Relaxed surfaces of Zr2GeMn3 (P63/mmc)

Miller indices refer to the conventional cell with roughly a = 5.3 Å, c = 8.3 Å. A slab's termination, or an adsorbate's site, needn't be the most stable one. Unless it was free, the lattice is the bulk crystal's, which may come from another functional.

A (0001) slab (8 Ge, 24 Mn and 16 Zr atoms, net moment 4.7 μB), relaxed in r2SCAN:
48
Lattice="5.3135 0 0 0 9.1289 0 0 0 31.6223" pbc="T T F"
Ge 2.657 4.499 7.535
Zr 0 3.508 8.058
Zr 2.657 7.166 8.124
Mn 0 7.616 9.436
Mn 1.359 0.77 9.477
Mn 3.955 0.77 9.477
Mn 2.657 3.047 9.599
Mn 1.301 5.366 9.652
Mn 4.012 5.366 9.652
Zr 0 2.991 11.144
Zr 2.657 7.589 11.168
Ge 0 9.104 11.641
Ge 2.657 4.567 11.675
Zr 2.657 1.558 12.136
Zr 0 6.119 12.135
Mn 0 1.518 13.726
Mn 1.281 3.761 13.731
Mn 4.033 3.761 13.731
Mn 2.657 6.088 13.74
Mn 1.375 8.333 13.727
Mn 3.938 8.333 13.727
Zr 2.657 1.556 15.349
Zr 0 6.12 15.358
Ge 0 0.001 15.808
Ge 2.657 4.563 15.814
Zr 0 3.008 16.274
Zr 2.657 7.574 16.265
Mn 1.376 0.803 17.891
Mn 3.938 0.803 17.891
Mn 2.657 3.046 17.897
Mn 1.282 5.36 17.896
Mn 4.032 5.36 17.896
Mn 0 7.605 17.883
Zr 0 3.006 19.486
Zr 2.657 7.575 19.487
Ge 0 9.127 19.947
Ge 2.657 4.59 19.981
Zr 2.657 1.574 20.479
Zr 0 6.105 20.455
Mn 0 1.517 22.023
Mn 1.355 8.327 21.97
Mn 3.958 8.327 21.97
Mn 1.298 3.795 22.145
Mn 4.016 3.795 22.145
Mn 2.657 6.077 22.186
Zr 0 6.527 23.498
Zr 2.657 1.056 23.565
Ge 0 0.065 24.087

A (0001) slab (8 Ge, 24 Mn and 16 Zr atoms), relaxed in r2SCAN with the first 20 atoms held:
48
Lattice="5.3135 0 0 0 9.1289 0 0 0 31.1637" pbc="T T F"
Zr 2.657 1.555 12.114
Zr 0 6.12 12.114
Mn 0 1.521 13.733
Mn 1.283 3.764 13.733
Mn 4.031 3.764 13.733
Mn 2.657 6.085 13.733
Mn 1.374 8.329 13.733
Mn 3.939 8.329 13.733
Zr 2.657 1.555 15.353
Zr 0 6.12 15.353
Ge 0 0 15.811
Ge 2.657 4.564 15.811
Zr 0 3.009 16.27
Zr 2.657 7.574 16.27
Mn 1.374 0.8 17.889
Mn 3.939 0.8 17.889
Mn 2.657 3.044 17.889
Mn 1.283 5.365 17.889
Mn 4.031 5.365 17.889
Mn 0 7.608 17.889
Ge 0 0.014 7.472
Ge 2.657 4.578 7.472
Zr 0 3.014 7.93
Zr 2.657 7.579 7.93
Mn 1.357 0.771 9.529
Mn 3.956 0.771 9.529
Mn 1.3 5.335 9.529
Mn 4.014 5.335 9.529
Mn 2.657 3.064 9.555
Mn 0 7.629 9.555
Zr 0 2.996 11.116
Zr 2.657 7.56 11.116
Ge 0 0.004 11.658
Ge 2.657 4.569 11.658
Zr 0 3.009 19.471
Zr 2.657 7.574 19.471
Ge 0 0.019 19.967
Ge 2.657 4.583 19.967
Zr 2.657 1.56 20.448
Zr 0 6.125 20.448
Mn 1.313 3.827 22.065
Mn 4.001 3.827 22.065
Mn 1.344 8.392 22.065
Mn 3.969 8.392 22.065
Mn 0 1.51 22.166
Mn 2.657 6.075 22.166
Zr 2.657 1.831 23.381
Zr 0 6.395 23.381

A (10-12) slab (8 Ge, 24 Mn and 16 Zr atoms, net moment 1.7 μB), relaxed in r2SCAN:
48
Lattice="5.3135 0 0 0 12.3456 0 0 0 26.9906" pbc="T T F"
Zr 2.657 6.506 7.795
Mn 1.318 3.549 7.997
Mn 3.995 3.549 7.997
Zr 0 0.979 8.301
Mn 2.657 9.291 8.411
Ge 0 5.607 8.788
Ge 2.657 11.773 8.796
Mn 2.657 1.868 9.393
Zr 0 10.289 9.642
Mn 1.37 7.533 9.913
Mn 3.943 7.533 9.913
Zr 2.657 4.742 10.292
Zr 0 3.014 10.603
Mn 1.283 0.217 10.933
Mn 4.03 0.217 10.933
Zr 2.657 9.844 11.282
Mn 0 5.843 11.425
Ge 2.657 2.221 11.952
Ge 0 8.389 11.965
Mn 0 10.912 12.462
Zr 2.657 6.929 12.667
Mn 1.283 4.201 12.966
Mn 4.031 4.201 12.966
Zr 0 1.393 13.376
Zr 2.657 12.017 13.614
Mn 1.374 9.209 14.024
Mn 3.939 9.209 14.024
Zr 0 6.481 14.323
Mn 2.657 2.498 14.529
Ge 2.657 5.021 15.026
Ge 0 11.189 15.038
Mn 2.657 7.567 15.565
Zr 0 3.566 15.709
Mn 1.374 0.848 16.058
Mn 3.94 0.848 16.058
Zr 2.657 10.396 16.387
Zr 0 8.668 16.699
Mn 1.286 5.877 17.078
Mn 4.027 5.877 17.078
Zr 2.657 3.122 17.348
Mn 0 11.543 17.597
Ge 0 1.637 18.195
Ge 2.657 7.803 18.203
Mn 0 4.12 18.58
Zr 2.657 0.086 18.689
Mn 1.338 9.862 18.993
Mn 3.975 9.862 18.993
Zr 0 6.905 19.196

A (11-20) slab (12 Ge, 36 Mn and 24 Zr atoms), relaxed in r2SCAN:
72
Lattice="8.3112 0 0 0 9.1289 0 0 0 30.8491" pbc="T T F"
Mn 2.078 4.07 7.431
Mn 6.233 5.059 7.431
Mn 2.078 1.45 8.834
Mn 6.233 7.679 8.834
Ge 0 0 8.914
Ge 4.156 0 8.914
Zr 4.61 2.985 8.857
Zr 7.856 2.985 8.857
Zr 0.455 6.144 8.857
Zr 3.701 6.144 8.857
Mn 2.078 3.781 10.007
Mn 6.233 5.348 10.007
Mn 6.233 0.808 10.132
Mn 2.078 8.321 10.132
Zr 0.45 1.556 11.433
Zr 3.705 1.556 11.433
Mn 6.233 3.048 11.444
Ge 0 4.565 11.405
Ge 4.156 4.565 11.405
Mn 2.078 6.081 11.444
Zr 4.606 7.573 11.434
Zr 7.861 7.573 11.434
Mn 6.233 0.8 12.721
Mn 2.078 8.329 12.721
Mn 2.078 3.771 12.814
Mn 6.233 5.358 12.814
Ge 0 0 14.084
Ge 4.156 0 14.084
Mn 2.078 1.521 14.096
Zr 4.618 3.007 14.093
Zr 7.849 3.007 14.093
Zr 0.462 6.122 14.093
Zr 3.694 6.122 14.093
Mn 6.233 7.608 14.096
Mn 2.078 3.773 15.376
Mn 6.233 5.355 15.376
Mn 6.233 0.791 15.473
Mn 2.078 8.338 15.473
Zr 0.462 1.558 16.756
Zr 3.694 1.558 16.756
Mn 6.233 3.044 16.753
Ge 0 4.564 16.765
Ge 4.156 4.564 16.765
Mn 2.078 6.085 16.753
Zr 4.618 7.571 16.756
Zr 7.849 7.571 16.756
Mn 6.233 0.793 18.035
Mn 2.078 8.336 18.035
Mn 2.078 3.765 18.128
Mn 6.233 5.364 18.128
Ge 0 0 19.444
Ge 4.156 0 19.444
Mn 2.078 1.516 19.405
Zr 4.606 3.009 19.416
Zr 7.861 3.009 19.416
Zr 0.45 6.12 19.416
Zr 3.705 6.12 19.416
Mn 6.233 7.612 19.405
Mn 2.078 3.756 20.717
Mn 6.233 5.372 20.717
Mn 6.233 0.784 20.842
Mn 2.078 8.345 20.842
Ge 0 4.564 21.935
Ge 4.156 4.564 21.935
Zr 0.455 1.58 21.992
Zr 3.701 1.58 21.992
Mn 6.233 3.114 22.015
Mn 2.078 6.014 22.015
Zr 4.61 7.549 21.992
Zr 7.856 7.549 21.992
Mn 6.233 0.494 23.418
Mn 2.078 8.634 23.418

A (10-10) slab (8 Ge, 24 Mn and 16 Zr atoms, net moment 8.3 μB), relaxed in r2SCAN:
48
Lattice="5.3135 0 0 0 8.3112 0 0 0 31.8036" pbc="T T F"
Mn 0 6.233 7.357
Zr 2.657 4.714 7.672
Zr 2.657 7.752 7.672
Mn 1.403 2.078 8.377
Mn 3.911 2.078 8.377
Ge 0 4.198 9.053
Ge 0 8.269 9.053
Mn 1.382 6.233 9.835
Mn 3.931 6.233 9.835
Zr 2.657 0.466 10.602
Mn 0 2.078 10.59
Zr 2.657 3.689 10.602
Zr 0 4.622 12.063
Mn 2.657 6.233 12.08
Zr 0 7.845 12.063
Mn 1.281 2.078 12.841
Mn 4.032 2.078 12.841
Ge 2.657 4.164 13.613
Ge 2.657 8.302 13.613
Mn 1.281 6.233 14.42
Mn 4.032 6.233 14.42
Mn 2.657 2.078 15.136
Zr 0 0.459 15.178
Zr 0 3.697 15.178
Zr 2.657 4.614 16.626
Zr 2.657 7.853 16.626
Mn 0 6.233 16.668
Mn 1.376 2.078 17.383
Mn 3.938 2.078 17.383
Ge 0 0.009 18.191
Ge 0 4.147 18.191
Mn 1.376 6.233 18.963
Mn 3.938 6.233 18.963
Zr 2.657 0.466 19.74
Mn 0 2.078 19.723
Zr 2.657 3.689 19.74
Zr 0 4.622 21.202
Mn 2.657 6.233 21.213
Zr 0 7.845 21.202
Mn 1.274 2.078 21.969
Mn 4.039 2.078 21.969
Ge 2.657 0.042 22.75
Ge 2.657 4.114 22.75
Mn 1.254 6.233 23.427
Mn 4.059 6.233 23.427
Zr 0 0.559 24.132
Zr 0 3.597 24.132
Mn 2.657 2.078 24.446

A (10-11) slab (12 Ge, 36 Mn and 24 Zr atoms, net moment 1.3 μB), relaxed in r2SCAN:
72
Lattice="9.8645 0 0 2.8621 10.1676 0 0 0 27.0585" pbc="T T F"
Ge 8.302 3.095 7.66
Mn 5.987 3.916 7.907
Mn 7.627 8.892 7.907
Zr 3.157 4.604 8.192
Zr 4.667 9.697 8.172
Zr 6.711 0.987 8.681
Zr 8.097 5.842 8.671
Mn 9.492 1.476 9.197
Mn 10.179 3.957 9.175
Mn 10.873 6.557 9.193
Mn 11.548 9.041 9.176
Ge 2.082 2.143 9.51
Ge 3.497 7.239 9.472
Mn 3.807 0.282 9.842
Mn 4.521 2.863 9.81
Mn 5.991 7.911 9.753
Mn 5.197 5.379 9.919
Zr 8.813 8.518 10.403
Zr 7.386 3.43 10.472
Mn 8.057 0.485 11.107
Zr 2.469 4.716 11.092
Mn 9.481 5.553 11.113
Zr 3.924 9.801 11.066
Ge 5.581 1.165 11.494
Ge 7.011 6.227 11.512
Mn 3.091 1.84 11.914
Mn 4.511 6.929 11.91
Zr 10.119 2.649 11.974
Zr 11.54 7.737 11.984
Zr 5.165 3.949 12.63
Zr 6.614 9.031 12.611
Mn 7.321 2.006 13.19
Mn 8.014 4.514 13.236
Mn 8.746 7.092 13.189
Mn 9.446 9.588 13.206
Ge 9.075 0.154 13.529
Ge 10.501 5.242 13.53
Mn 1.698 0.882 13.823
Mn 2.391 3.39 13.868
Mn 3.128 5.975 13.853
Mn 3.828 8.471 13.869
Zr 4.547 1.447 14.429
Zr 5.96 6.532 14.447
Zr 9.457 2.746 15.085
Mn 6.62 3.555 15.144
Zr 10.898 7.826 15.075
Mn 8.063 8.635 15.149
Ge 5.563 9.336 15.547
Ge 4.131 4.23 15.564
Mn 3.093 10.011 15.945
Zr 7.243 0.68 15.966
Mn 1.654 4.911 15.951
Zr 8.65 5.762 15.993
Zr 2.326 1.965 16.586
Zr 3.761 7.045 16.655
Mn 4.514 0.017 17.14
Mn 5.19 2.532 17.248
Mn 5.905 5.114 17.216
Mn 6.583 7.653 17.306
Ge 7.63 3.252 17.548
Ge 9.077 8.324 17.587
Mn 9.397 1.438 17.884
Mn 10.085 3.919 17.862
Mn 10.891 6.522 17.883
Mn 11.565 9.006 17.865
Zr 3.001 4.409 18.378
Zr 4.476 9.721 18.387
Zr 6.554 0.791 18.867
Zr 7.906 5.866 18.887
Mn 3.725 1.48 19.152
Mn 4.946 6.672 19.152
Ge 1.409 2.301 19.398

A (11-22) slab (12 Ge, 36 Mn and 24 Zr atoms, net moment 1.9 μB), relaxed in r2SCAN with the first 24 atoms held:
72
Lattice="9.1289 0 0 0 9.8645 0 0 0 27.5583" pbc="T T F"
Zr 6.12 2.609 11.977
Zr 7.574 7.542 11.977
Ge 0 2.223 12.224
Mn 3.764 4.665 12.185
Ge 4.564 7.155 12.224
Mn 0.8 9.597 12.185
Mn 8.329 4.714 12.262
Mn 5.365 9.646 12.262
Zr 3.009 1.837 12.471
Zr 1.555 6.769 12.471
Mn 7.608 0.472 13.343
Mn 6.085 5.405 13.343
Zr 1.555 4.041 14.215
Zr 3.009 8.973 14.215
Mn 5.365 1.163 14.424
Mn 8.329 6.096 14.424
Mn 0.8 1.213 14.501
Ge 4.564 3.654 14.462
Mn 3.764 6.145 14.501
Ge 0 8.586 14.462
Zr 7.574 3.268 14.709
Zr 6.12 8.2 14.709
Mn 3.044 1.904 15.581
Mn 1.521 6.836 15.581
Mn 3.764 1.798 7.64
Mn 0.801 6.731 7.64
Mn 8.454 1.852 7.719
Zr 7.532 4.661 7.653
Mn 5.24 6.784 7.719
Zr 6.161 9.593 7.653
Ge 4.545 4.366 7.825
Ge 0.02 9.298 7.825
Zr 1.643 3.996 8.12
Zr 2.921 8.928 8.12
Mn 6.073 2.554 8.871
Mn 7.62 7.486 8.871
Zr 1.558 1.216 9.735
Zr 3.006 6.148 9.735
Mn 8.368 3.256 9.908
Mn 5.326 8.189 9.908
Ge 4.56 0.798 9.987
Mn 3.76 3.302 10.018
Ge 0.005 5.73 9.987
Mn 0.804 8.234 10.018
Zr 7.579 0.393 10.24
Zr 6.114 5.325 10.24
Mn 1.518 3.975 11.104
Mn 3.047 8.907 11.104
Zr 7.574 0.556 16.45
Zr 6.119 5.489 16.45
Mn 0.795 2.597 16.65
Mn 3.77 7.529 16.65
Ge 4.546 0.172 16.734
Ge 0.019 5.105 16.734
Mn 5.345 2.63 16.759
Mn 8.348 7.562 16.759
Zr 3.002 4.688 16.943
Zr 1.563 9.62 16.943
Mn 7.629 3.325 17.782
Mn 6.064 8.258 17.782
Zr 2.93 1.981 18.644
Zr 1.634 6.914 18.644
Ge 9.1 1.534 18.852
Mn 5.345 4.025 18.942
Ge 4.593 6.467 18.852
Mn 8.348 8.957 18.942
Zr 6.134 1.254 19.049
Mn 0.759 4.052 19.048
Zr 7.56 6.187 19.049
Mn 3.805 8.985 19.048
Mn 3.098 4.703 19.998
Mn 1.467 9.635 19.998

A (21-30) slab (16 Ge, 48 Mn and 32 Zr atoms, net moment 0.1 μB), relaxed in r2SCAN:
96
Lattice="8.3112 0 0 0 14.0097 0 0 0 28.2739" pbc="T T F"
Mn 2.078 4.755 7.519
Zr 0.514 11.914 7.742
Zr 3.642 11.914 7.742
Mn 6.233 3.791 7.792
Mn 6.233 10.466 7.793
Mn 2.078 0.523 8.096
Ge 4.17 9.007 8.187
Ge 8.297 9.007 8.187
Mn 2.078 7.566 8.448
Zr 4.614 6.106 8.741
Zr 7.852 6.106 8.741
Mn 6.233 12.877 8.755
Mn 2.078 10.02 9.249
Zr 0.456 3.08 9.324
Zr 3.7 3.08 9.324
Mn 6.233 1.558 9.5
Mn 6.233 8.496 9.63
Ge 0.006 13.993 9.783
Ge 4.149 13.993 9.783
Mn 2.078 5.53 10.009
Mn 2.078 12.456 10.093
Mn 6.233 3.991 10.371
Zr 4.605 10.96 10.415
Zr 7.862 10.96 10.415
Mn 2.078 1.008 10.894
Zr 0.472 8.012 11.022
Zr 3.683 8.012 11.022
Mn 6.233 6.545 11.27
Mn 6.233 13.493 11.327
Ge 4.157 5.013 11.515
Ge 8.31 5.013 11.515
Mn 2.078 3.437 11.794
Mn 2.078 10.538 11.805
Zr 4.626 1.953 12.084
Zr 7.84 1.953 12.084
Mn 6.233 8.956 12.171
Mn 2.078 5.969 12.705
Zr 0.465 13.015 12.724
Zr 3.691 13.015 12.724
Mn 6.233 4.469 13.037
Mn 6.233 11.542 12.991
Ge 4.157 9.979 13.281
Ge 8.31 9.979 13.281
Mn 2.078 1.492 13.468
Mn 2.078 8.413 13.585
Zr 4.62 6.942 13.84
Zr 7.846 6.942 13.84
Mn 6.233 13.98 13.85
Zr 0.465 3.996 14.434
Zr 3.691 3.996 14.434
Mn 2.078 10.968 14.424
Mn 6.233 2.525 14.689
Mn 6.233 9.446 14.806
Ge 0.001 0.959 14.993
Ge 4.155 0.959 14.993
Mn 2.078 6.469 15.237
Mn 2.078 13.405 15.283
Zr 4.621 11.933 15.55
Zr 7.846 11.933 15.55
Mn 6.233 4.97 15.569
Mn 2.078 1.982 16.103
Zr 0.471 8.985 16.19
Zr 3.685 8.985 16.19
Mn 6.233 0.401 16.469
Mn 6.233 7.501 16.48
Ge 0.001 5.925 16.759
Ge 4.155 5.925 16.759
Mn 2.078 11.454 16.947
Mn 2.078 4.393 17.004
Zr 4.628 2.926 17.252
Zr 7.839 2.926 17.252
Mn 6.233 9.93 17.38
Mn 2.078 6.948 17.903
Zr 0.449 13.988 17.859
Zr 3.706 13.988 17.859
Mn 6.233 12.492 18.181
Mn 6.233 5.408 18.265
Ge 4.162 10.955 18.491
Ge 8.305 10.955 18.491
Mn 2.078 2.442 18.644
Mn 2.078 9.38 18.773
Mn 6.233 0.918 19.024
Zr 4.612 7.858 18.95
Zr 7.855 7.858 18.95
Zr 0.459 4.832 19.533
Zr 3.697 4.832 19.533
Mn 2.078 12.071 19.519
Mn 6.233 3.372 19.826
Ge 0.014 1.931 20.087
Ge 4.141 1.931 20.087
Mn 6.233 10.416 20.178
Mn 2.078 0.473 20.481
Mn 2.078 7.147 20.482
Zr 4.67 13.034 20.532
Zr 7.797 13.034 20.532
Mn 6.233 6.183 20.755
